Relaxed crystal structures

Sr2Mg2Bi3 (C2/m), relaxed in r2SCAN+rVV10:
{"group": "C2/m", "cell": {"a": 17.632, "b": 4.819, "c": 13.304, "beta": 125.75}, "sites": [["Sr", "4i", 0.1046, 0, 0.4544], ["Sr", "4i", 0.2348, 0, 0.8332], ["Mg", "4i", 0.0854, 0, 0.1576], ["Mg", "4i", 0.4587, 0, 0.1839], ["Bi", "4i", 0.1217, 0, 0.9691], ["Bi", "4i", 0.3408, 0, 0.6847], ["Bi", "4i", 0.4122, 0, 0.3682]]}

Ca2Cd2Bi3 (C2/m), relaxed in r2SCAN+rVV10:
{"group": "C2/m", "cell": {"a": 17.042, "b": 4.752, "c": 12.783, "beta": 125.89}, "sites": [["Ca", "4i", 0.0886, 0, 0.4371], ["Ca", "4i", 0.2383, 0, 0.8259], ["Cd", "4i", 0.0867, 0, 0.1633], ["Cd", "4i", 0.4531, 0, 0.186], ["Bi", "4i", 0.1362, 0, 0.9786], ["Bi", "4i", 0.3312, 0, 0.6627], ["Bi", "4i", 0.4011, 0, 0.3718]]}
